Relaxed structures from a DFT study of a free-standing 1.78 nm thick (111) film of Ir (Fm-3m); 8 atomic layers, with 7.8 F atoms/nm² adsorbed in an ordered layer on the top face

They can include metastable forms, forms that only their symmetry keeps from distorting, and reference structures, such as a clean host or a free molecule. Many lattices were held, and may come from another functional.

A film (1 F and 16 Ir atoms), relaxed in PBEsol:
17
Lattice="4.0861 2.3591 0 -1.362 2.3591 0 0 0 30.6" pbc="T T F"
Ir -0.002 3.139 7.611
Ir 2.724 3.139 7.613
Ir 1.362 2.356 9.771
Ir 2.725 4.714 9.772
Ir -0.001 1.569 11.965
Ir 1.36 3.93 11.968
Ir 1.354 0.789 14.182
Ir 2.722 3.147 14.181
Ir 1.352 2.368 16.389
Ir 4.08 2.369 16.387
Ir -0.013 1.589 18.613
Ir 2.713 1.581 18.596
Ir 2.699 3.143 20.768
Ir -0.022 3.108 20.857
Ir 1.357 2.336 22.954
Ir 4.035 2.406 22.958
F 2.697 2.276 24.656

A film (1 F and 16 Ir atoms), relaxed in PBEsol:
17
Lattice="4.0861 2.3591 0 -1.362 2.3591 0 0 0 30.6" pbc="T T F"
Ir 1.28 0.748 7.582
Ir 2.642 3.108 7.581
Ir 1.279 2.321 9.742
Ir 4.005 2.321 9.74
Ir -0.085 1.533 11.934
Ir 2.639 1.533 11.933
Ir 1.277 0.746 14.15
Ir 2.638 3.105 14.147
Ir 1.272 2.317 16.355
Ir 3.997 2.317 16.356
Ir -0.092 1.529 18.583
Ir 2.634 1.53 18.555
Ir 1.27 0.742 20.762
Ir 2.641 3.107 20.784
Ir 1.279 2.32 22.893
Ir 4.005 2.322 22.95
F 4.024 2.333 24.872

A film (1 F and 16 Ir atoms), relaxed in r2SCAN:
17
Lattice="4.0861 2.3591 0 -1.362 2.3591 0 0 0 30.6" pbc="T T F"
Ir 1.278 0.747 7.518
Ir 2.64 3.106 7.518
Ir 1.276 2.318 9.694
Ir 4.002 2.32 9.693
Ir -0.085 1.533 11.904
Ir 2.64 1.533 11.903
Ir 1.276 0.746 14.138
Ir 2.639 3.105 14.133
Ir 1.276 2.319 16.358
Ir 4 2.319 16.361
Ir -0.092 1.529 18.607
Ir 2.635 1.531 18.575
Ir 1.272 0.744 20.801
Ir 2.64 3.106 20.826
Ir 1.278 2.32 22.949
Ir 4.003 2.32 23.004
F 4.028 2.335 24.933

A film (1 F and 16 Ir atoms), relaxed in r2SCAN:
17
Lattice="4.0861 2.3591 0 -1.362 2.3591 0 0 0 30.6" pbc="T T F"
Ir 0.022 3.144 7.542
Ir 2.745 3.142 7.543
Ir -1.341 2.354 9.717
Ir 1.383 2.355 9.717
Ir 0.022 1.567 11.93
Ir 1.382 3.929 11.928
Ir 0.021 3.142 14.159
Ir 2.744 3.135 14.163
Ir -1.339 2.35 16.386
Ir 1.389 2.351 16.382
Ir 0.029 1.569 18.606
Ir 1.397 3.918 18.63
Ir 0.013 3.139 20.793
Ir 2.71 3.159 20.895
Ir 0.005 0.021 22.999
Ir 1.406 2.301 23.002
F 0.621 1.205 24.707
